Relaxed point defects in KBaTi4Si8O24 (C2/m)

Each is one defect in a periodic cell, named by the atoms that it adds and removes. Nearby atoms may have rearranged, and its site needn't be the most stable one. Unless it was free, the lattice is the bulk crystal's, which may come from another functional.

One O vacancy (Ba3K3O71Si24Ti12, net moment 7 μB), relaxed in r2SCAN:
113
Lattice="-1.6251 0 -19.5521 6.2065 4.5256 -19.5361 12.4129 0 -39.0723" pbc="T T T"
O 13.88 2.265 -66.815
Si 15.199 3.022 -66.173
O 15.199 2.904 -64.606
O 13.336 2.884 -62.442
Si 13.356 3.007 -60.851
O 12.042 2.281 -60.196
O 12.126 2.276 -57.144
O 14.742 2.288 -57.068
O 10.766 0.022 -56.993
Si 10.798 1.572 -56.484
Si 13.419 3.028 -56.468
O 10.808 1.76 -54.907
O 13.397 2.938 -54.876
O 15.673 4.393 -54.763
Ti 12.539 1.497 -53.844
Ti 9.834 3.269 -53.774
Ti 14.88 2.834 -53.432
O 11.5 2.902 -52.692
O 9.028 1.583 -52.649
O 9.366 4.514 -52.53
O 14.497 4.486 -52.395
Si 9.105 1.534 -51.077
Si 11.671 3.012 -51.128
O 12.933 2.193 -50.493
O 9.285 0.051 -50.425
O 10.343 2.369 -50.386
Ba 14.324 4.288 -49.112
O 10.312 2.249 -47.382
O 7.692 2.291 -47.384
O 12.909 2.266 -47.351
O 8.935 0.007 -47.297
Si 8.99 1.537 -46.681
Si 11.594 3.019 -46.665
Si 14.2 1.525 -46.602
O 11.184 0.007 -45.313
O 13.781 4.523 -45.287
O 8.99 1.665 -45.114
O 11.588 2.897 -45.098
O 14.169 1.63 -45.038
Ti 10.692 1.299 -43.995
Ti 8.086 3.249 -43.994
Ti 13.293 3.247 -43.967
O 7.135 1.661 -42.911
O 12.347 1.665 -42.899
O 9.745 2.884 -42.909
O 10.071 0.012 -42.786
Si 7.152 1.539 -41.319
Si 12.369 1.539 -41.309
Si 9.761 3.007 -41.317
O 7.178 0.011 -40.749
O 5.84 2.263 -40.655
O 8.449 2.283 -40.656
O 11.056 2.263 -40.65
K 9.796 0.002 -39.152
O 8.518 2.272 -37.563
O 11.12 2.307 -37.598
O 7.188 0.025 -37.511
O 5.908 2.3 -37.509
Si 7.215 1.537 -36.9
Si 9.814 2.999 -36.881
Si 4.599 3.033 -36.839
O 4.199 0.042 -35.326
O 7.29 1.604 -35.303
O 9.836 2.779 -35.297
O 4.65 2.928 -35.251
Ti 8.945 1.096 -34.165
Ti 3.692 1.481 -34.151
Ti 6.524 3.199 -34.236
O 5.482 1.779 -33.082
O 8.151 2.803 -33.067
O 2.794 2.86 -32.943
Si 5.541 1.55 -31.529
Si 8.142 2.979 -31.504
Si 2.883 2.986 -31.369
O 5.55 0.007 -30.97
O 8.148 4.502 -30.925
O 6.853 2.219 -30.799
O 9.419 2.208 -30.789
O 4.299 2.301 -30.777
Ba 2.677 0.166 -29.454
O 5.343 0.01 -27.772
O 4.081 2.276 -27.815
O 6.687 2.291 -27.829
Si 5.395 1.53 -27.129
Si 8.007 2.998 -27.121
O 2.339 0.024 -25.773
O 5.395 1.649 -25.561
O 8.003 2.877 -25.555
Ti 4.501 3.249 -24.451
Ti 1.879 1.301 -24.44
Ti 7.103 1.294 -24.444
O 3.543 1.665 -23.364
O 6.154 2.88 -23.361
O 1.252 0.007 -23.244
O 6.462 0.011 -23.232
Si 3.556 1.54 -21.773
Si 6.168 3.006 -21.77
O 3.583 0.01 -21.205
O 2.242 2.265 -21.114
O 4.854 2.283 -21.105
K 0.98 0.008 -19.589
K 6.168 0.036 -19.599
O 4.923 2.267 -17.917
O 3.573 0.022 -17.846
Si 3.6 1.551 -17.268
O 0.715 0.034 -15.835
O 3.565 1.653 -15.676
O 0.168 0.301 -13.209
Si 1.508 1.257 -12.601
O 3.393 2.396 -10.863
Ba -0.663 0.054 -9.848
O 1.743 0.011 -8.2
O -0.016 0.01 -1.666
